Relaxed structures: I4/mmm Tb2O2Te(103) on F-43m InP(110)

3 cells of Tb2O2Te(103) on 4 of InP(110), with [33-1] along [1-1-1]; the film is strained by +0.2% and −2.7% in the plane and +1.6% along its normal. The learned potential PET-MAD placed the film on the substrate, for up to three pairs of terminations. DFT then relaxed up to 6 Å on each side of the interface, with the rest of the substrate held and the rest of the film rigid, and the same atoms of each slab alone.

The interface (44 In, 48 O, 44 P, 48 Tb and 24 Te atoms), relaxed in r2SCAN+rVV10:
208
Lattice="8.3241 5.886 0 -8.3241 5.886 0 0 0 60.48" pbc="T T F"
P -2.083 4.235 7.913
P 2.079 4.235 7.913
P -2.083 10.121 7.913
P 2.079 10.121 7.913
In -4.165 5.468 8.574
In -0.003 5.468 8.574
In 4.159 5.468 8.574
In -0.003 11.354 8.574
In -2.079 2.93 10.134
In 2.084 2.93 10.134
In -2.079 8.816 10.134
In 2.084 8.816 10.134
P 0.002 1.466 10.234
P -4.16 7.352 10.234
P 0.002 7.352 10.234
P 4.164 7.352 10.234
P -2.08 4.383 12.267
P 2.082 4.383 12.267
In -4.16 5.865 12.327
In 0.002 5.865 12.327
In 4.164 5.865 12.327
P -2.08 10.269 12.267
P 2.082 10.269 12.267
In 0.002 11.752 12.327
P 0 1.472 14.374
In -2.081 2.943 14.374
In 2.081 2.943 14.374
P -4.162 7.357 14.374
P 0 7.358 14.374
P 4.162 7.357 14.374
In -2.081 8.829 14.374
In 2.081 8.829 14.374
In 0 0 16.455
P -6.243 4.414 16.455
P -2.081 4.415 16.455
P 2.081 4.415 16.455
P 6.243 4.414 16.455
In -4.162 5.886 16.455
In 0 5.886 16.455
In 4.162 5.886 16.455
P 0 1.472 18.536
In -2.081 2.943 18.536
In 2.081 2.943 18.536
P -4.162 7.357 18.536
P 0 7.358 18.536
P 4.162 7.357 18.536
In -2.081 8.829 18.536
In 2.081 8.829 18.536
In 0 0 20.616
P -6.243 4.414 20.616
P -2.081 4.415 20.616
P 2.081 4.415 20.616
P 6.243 4.414 20.616
In -4.162 5.886 20.616
In 0 5.886 20.616
In 4.162 5.886 20.616
P 0 1.472 22.698
In -2.081 2.943 22.698
In 2.081 2.943 22.698
P -4.162 7.357 22.698
P 0 7.358 22.698
P 4.162 7.357 22.698
In -2.081 8.829 22.698
In 2.081 8.829 22.698
P 6.246 4.47 24.711
In -4.17 5.83 24.724
In 0.006 0.034 24.812
P -2.074 4.382 24.812
P 2.077 4.413 24.769
In 0.01 5.867 24.752
In 4.147 5.921 24.818
P 2.068 10.287 24.792
In -2.026 8.734 26.639
P -4.222 7.473 26.653
In 1.966 2.947 26.846
P 0.108 7.381 26.784
In 2.153 8.904 26.946
P -0.079 1.432 26.977
In -2.122 2.978 26.975
P 4.167 7.33 26.979
In 4.2 5.409 28.684
In -4.096 6.037 28.663
In 0.007 5.826 28.776
P -2.072 9.881 28.829
In -0.071 11.396 28.828
P 2.005 4.212 29.038
P -2.116 4.524 28.972
P -6.118 4.477 29.055
O -3.927 7.077 30.687
O 4.459 5.359 30.963
O -3.825 3.125 31.205
Te -0.216 7.203 31.325
Tb -3.063 9.081 31.42
Tb -3.006 5.068 31.664
Tb -5.974 7.153 31.734
Tb 2.388 9.119 31.735
Tb 2.336 5.176 31.77
Te -0.386 11.2 31.866
Te -0.337 3.206 31.985
Tb 5.26 7.174 31.978
O 3.251 3.211 32.379
O -5.126 5.217 32.434
O 3.121 7.132 32.532
O -6.378 7.161 33.922
O 1.856 9.133 33.926
O 1.898 5.171 33.957
Te -2.822 7.168 34.35
Tb -0.197 1.296 34.63
Tb 2.73 3.23 34.636
Tb -0.225 5.147 34.627
Tb -5.623 5.185 34.643
Tb -0.245 9.146 34.636
Te -2.982 3.245 34.738
Te 5.378 5.196 34.679
Tb 2.659 7.163 34.704
O 0.536 7.158 35.345
O 0.625 3.226 35.414
O 0.587 11.09 35.378
O -0.737 1.276 36.816
O -0.737 5.2 36.816
O -0.737 9.124 36.816
Tb -2.84 5.226 37.516
Te 2.765 5.202 37.537
Te -5.559 7.164 37.537
Tb 5.484 7.189 37.516
Te 2.765 9.126 37.537
Tb -2.84 9.15 37.516
Tb 0.049 3.221 37.559
Tb 0.049 7.145 37.559
Tb 0.049 11.069 37.559
O -2.054 3.247 38.26
O 6.27 5.209 38.26
O -2.054 7.171 38.26
O -3.354 5.2 39.707
O 4.97 7.162 39.707
O -3.354 9.125 39.707
Te 0.147 1.278 40.429
Tb 2.867 3.264 40.407
Tb -5.457 5.226 40.407
Te 0.147 5.202 40.429
Tb 2.867 7.189 40.407
Te 0.147 9.126 40.429
Tb -2.569 3.221 40.451
Tb 5.755 5.183 40.451
Tb -2.569 7.145 40.451
O 3.652 5.209 41.151
O -4.672 7.171 41.151
O 3.652 9.133 41.151
O 2.352 3.239 42.599
O -5.972 5.2 42.599
O 2.352 7.162 42.599
Tb 0.249 3.265 43.299
Te -2.471 5.202 43.32
Tb 3.138 5.183 43.342
Tb -5.186 7.145 43.342
Tb 0.249 7.189 43.299
Te 5.853 7.164 43.32
Te -2.471 9.126 43.32
Tb 3.138 9.107 43.342
Tb 0.249 11.113 43.299
O 1.034 1.285 44.042
O 1.034 5.209 44.042
O 1.035 9.133 44.042
O -0.266 3.239 45.49
O -0.266 7.163 45.49
O -0.266 11.086 45.49
Tb 0.52 1.259 46.234
Te 3.236 3.24 46.211
Tb -2.369 3.264 46.19
Te -5.088 5.202 46.211
Tb 0.52 5.183 46.234
Tb 5.956 5.227 46.19
Tb -2.369 7.189 46.19
Te 3.236 7.164 46.211
Tb 0.52 9.107 46.234
O -1.583 1.285 46.934
O -1.583 5.209 46.934
O -1.583 9.133 46.934
O -2.892 3.252 48.346
O 5.432 5.214 48.346
O -2.892 7.176 48.346
Tb 3.318 5.215 48.981
Tb -5.006 7.176 48.981
Tb 3.318 9.139 48.981
Te 0.594 3.244 49.099
Tb -2.095 5.213 49.117
Te 0.594 7.168 49.099
Tb 6.229 7.175 49.117
Tb -2.095 9.137 49.117
Te 0.594 11.092 49.099
O 4.083 3.252 49.709
O -4.241 5.215 49.709
O 4.083 7.176 49.709
O 2.824 5.215 51.185
O -5.5 7.177 51.185
O 2.824 9.139 51.185
Tb 3.64 3.253 51.836
Tb -4.684 5.216 51.836
Tb 3.64 7.178 51.836
Tb 0.771 1.297 51.944
Tb 0.771 5.221 51.944
Tb 0.771 9.145 51.944
Te -2.028 3.266 51.976
Te 6.296 5.228 51.976
Te -2.028 7.19 51.976
O 1.563 3.254 52.644
O -6.761 5.216 52.644
O 1.563 7.178 52.644

The strained slab of I4/mmm Tb2O2Te(103) alone (48 O, 48 Tb and 24 Te atoms), relaxed in r2SCAN+rVV10:
120
Lattice="8.3241 5.886 0 -8.3241 5.886 0 0 0 34.56" pbc="T T F"
O -3.881 3.237 6.468
O 4.443 5.199 6.468
O -3.881 7.161 6.468
Te -0.276 3.238 7.143
Te -0.274 7.162 7.14
Te -0.274 11.086 7.141
Tb -3.079 5.2 7.171
Tb 5.245 7.163 7.171
Tb -3.079 9.125 7.171
Tb 2.353 5.199 7.271
Tb -5.971 7.161 7.271
Tb 2.352 9.123 7.271
O 3.184 3.237 7.942
O -5.139 5.199 7.943
O 3.184 7.161 7.943
O 1.927 5.198 9.419
O -6.397 7.16 9.419
O 1.927 9.122 9.419
Tb -0.228 1.273 10.012
Te -2.917 3.232 10.037
Tb -0.228 5.197 10.012
Te 5.408 5.194 10.036
Te -2.916 7.156 10.035
Tb -0.228 9.121 10.012
Tb 2.703 3.236 10.155
Tb -5.621 5.198 10.155
Tb 2.703 7.16 10.155
O 0.574 3.236 10.793
O 0.574 7.16 10.793
O 0.574 11.084 10.793
O -0.732 1.277 12.222
O -0.732 5.201 12.222
O -0.732 9.125 12.222
Tb -2.834 5.227 12.921
Te 2.77 5.203 12.943
Te -5.554 7.165 12.943
Tb 5.49 7.189 12.921
Te 2.77 9.127 12.943
Tb -2.834 9.151 12.921
Tb 0.054 3.221 12.965
Tb 0.054 7.146 12.965
Tb 0.054 11.069 12.965
O -2.049 3.248 13.665
O 6.275 5.21 13.665
O -2.049 7.172 13.665
O -3.349 5.201 15.113
O 4.975 7.163 15.113
O -3.349 9.125 15.113
Te 0.152 1.279 15.834
Tb 2.872 3.265 15.813
Tb -5.452 5.227 15.813
Te 0.152 5.203 15.834
Tb 2.872 7.189 15.813
Te 0.152 9.127 15.834
Tb -2.564 3.221 15.857
Tb 5.76 5.184 15.857
Tb -2.564 7.146 15.857
O 3.657 5.21 16.557
O -4.667 7.172 16.557
O 3.657 9.134 16.557
O 2.357 3.239 18.005
O -5.967 5.201 18.005
O 2.357 7.163 18.005
Tb 0.254 3.265 18.704
Te -2.466 5.203 18.726
Tb 3.143 5.184 18.748
Tb -5.181 7.146 18.748
Tb 0.254 7.189 18.704
Te 5.858 7.165 18.726
Te -2.466 9.127 18.726
Tb 3.143 9.108 18.748
Tb 0.254 11.113 18.704
O 1.04 1.286 19.448
O 1.04 5.21 19.448
O 1.04 9.134 19.448
O -0.261 3.239 20.896
O -0.261 7.163 20.896
O -0.261 11.087 20.896
Tb 0.525 1.26 21.64
Te 3.241 3.241 21.617
Tb -2.364 3.265 21.596
Te -5.083 5.203 21.617
Tb 0.525 5.184 21.64
Tb 5.961 5.227 21.596
Tb -2.364 7.189 21.596
Te 3.241 7.165 21.617
Tb 0.525 9.107 21.64
O -1.578 1.286 22.34
O -1.578 5.21 22.34
O -1.578 9.134 22.34
O -2.887 3.252 23.752
O 5.437 5.214 23.752
O -2.887 7.176 23.752
Tb 3.323 5.215 24.387
Tb -5.001 7.177 24.387
Tb 3.323 9.139 24.387
Te 0.599 3.245 24.505
Tb -2.09 5.214 24.523
Te 0.599 7.169 24.505
Tb 6.234 7.176 24.523
Tb -2.09 9.138 24.523
Te 0.599 11.093 24.505
O 4.088 3.253 25.114
O -4.236 5.215 25.114
O 4.088 7.177 25.114
O 2.829 5.216 26.591
O -5.495 7.178 26.591
O 2.829 9.14 26.591
Tb 3.645 3.254 27.242
Tb -4.679 5.216 27.242
Tb 3.645 7.178 27.242
Tb 0.776 1.298 27.349
Tb 0.777 5.222 27.349
Tb 0.776 9.146 27.349
Te -2.023 3.267 27.381
Te 6.301 5.229 27.381
Te -2.023 7.191 27.381
O 1.569 3.255 28.049
O -6.756 5.217 28.049
O 1.569 7.179 28.049
